Relaxed structures from a DFT study of SiFI2 adsorbed on Ru/Si-terminated CsCl-type RuSi(110)

They can include metastable forms and reference structures, such as a clean host or a free molecule. Learned potentials proposed many of the starting structures, and made any amorphous part.

A slab (FI2Ru32Si33), relaxed in rev-vdW-DF2 with the first 32 atoms held:
68
Lattice="10.1525 0 0 -3.3842 9.5719 0 0 0 22.5" pbc="T T F"
Ru 0.846 1.196 6
Si 3.384 1.196 6
Ru 5.922 1.196 6
Si 8.46 1.196 6
Si 0 3.59 6
Ru 2.538 3.59 6
Si 5.076 3.59 6
Ru 7.614 3.59 6
Ru -0.846 5.982 6
Si 1.692 5.982 6
Ru 4.23 5.982 6
Si 6.768 5.982 6
Si -1.692 8.375 6
Ru 0.846 8.375 6
Si 3.384 8.375 6
Ru 5.922 8.375 6
Si 0 0 8.072
Ru 2.538 0 8.072
Si 5.076 0 8.072
Ru 7.614 0 8.072
Ru -0.846 2.393 8.072
Si 1.692 2.393 8.072
Ru 4.23 2.393 8.072
Si 6.768 2.393 8.072
Si -1.692 4.786 8.072
Ru 0.846 4.786 8.072
Si 3.384 4.786 8.072
Ru 5.922 4.786 8.072
Ru -2.538 7.179 8.072
Si 0 7.179 8.072
Ru 2.538 7.179 8.072
Si 5.076 7.179 8.072
Ru 0.797 1.231 10.126
Ru 5.949 1.165 10.11
Ru 2.543 3.592 10.09
Ru 7.614 3.586 10.128
Ru -0.849 5.984 10.081
Ru 4.28 5.953 10.125
Ru 0.847 8.376 10.08
Ru 5.893 8.392 10.128
Si 3.371 1.191 10.168
Si 8.452 1.172 10.204
Si 0.024 3.615 10.168
Si 5.063 3.585 10.199
Si 1.695 5.982 10.167
Si 6.775 5.992 10.204
Si -1.691 8.38 10.177
Si 3.38 8.355 10.199
Ru 2.535 0.009 12.119
Ru 4.206 2.349 12.116
Si 6.713 2.37 12.114
Ru 0.859 4.799 12.12
Ru 2.519 7.149 12.112
Ru -2.511 7.203 12.128
Ru 9.269 2.414 12.24
Si -1.654 4.838 12.155
Ru 5.931 4.774 12.234
Si 5.076 7.161 12.236
Ru 4.226 9.553 12.24
Si 0.037 0.027 12.275
Si 1.664 2.384 12.304
Si 3.381 4.763 12.278
Si 0.014 7.216 12.33
Si 1.653 9.527 12.266
Si 8.618 2.567 14.453
I 6.5 4.231 14.928
I 7.572 0.238 15.063
F -0.707 2.931 15.787

A slab (FI2Ru32Si33), relaxed in rev-vdW-DF2 with the first 32 atoms held:
68
Lattice="10.1525 0 0 -3.3842 9.5719 0 0 0 22.5" pbc="T T F"
Ru 0.846 1.196 6
Si 3.384 1.196 6
Ru 5.922 1.196 6
Si 8.46 1.196 6
Si 0 3.59 6
Ru 2.538 3.59 6
Si 5.076 3.59 6
Ru 7.614 3.59 6
Ru -0.846 5.982 6
Si 1.692 5.982 6
Ru 4.23 5.982 6
Si 6.768 5.982 6
Si -1.692 8.375 6
Ru 0.846 8.375 6
Si 3.384 8.375 6
Ru 5.922 8.375 6
Si 0 0 8.072
Ru 2.538 0 8.072
Si 5.076 0 8.072
Ru 7.614 0 8.072
Ru -0.846 2.393 8.072
Si 1.692 2.393 8.072
Ru 4.23 2.393 8.072
Si 6.768 2.393 8.072
Si -1.692 4.786 8.072
Ru 0.846 4.786 8.072
Si 3.384 4.786 8.072
Ru 5.922 4.786 8.072
Ru -2.538 7.179 8.072
Si 0 7.179 8.072
Ru 2.538 7.179 8.072
Si 5.076 7.179 8.072
Ru 0.847 1.202 10.091
Ru 5.923 1.198 10.08
Ru 2.494 3.627 10.125
Ru 7.577 3.603 10.109
Ru -0.849 5.981 10.128
Ru 4.257 5.96 10.128
Ru 5.972 8.341 10.126
Ru 0.85 8.373 10.081
Si 3.383 1.199 10.166
Si 8.462 1.182 10.169
Si 0.001 3.575 10.199
Si 5.061 3.579 10.199
Si 1.7 5.992 10.205
Si 6.749 5.967 10.206
Si -1.676 8.406 10.17
Si 3.389 8.378 10.176
Ru 2.549 0.017 12.12
Ru 7.624 0.001 12.118
Ru 4.208 2.366 12.111
Ru 9.276 2.356 12.117
Si 8.46 4.725 12.112
Ru 2.553 7.214 12.128
Ru 0.831 4.791 12.234
Si 3.369 4.782 12.237
Ru 5.909 4.774 12.239
Ru -2.507 7.152 12.241
Si 0.036 7.231 12.155
Si 5.108 0.028 12.331
Si 6.74 2.34 12.266
Si 1.673 2.382 12.278
Si 5.089 7.223 12.274
Si 6.771 9.542 12.304
Si -2.147 6.591 14.454
I 0.135 5.149 14.929
I 6.166 4.822 15.063
F -2.089 7.497 15.785
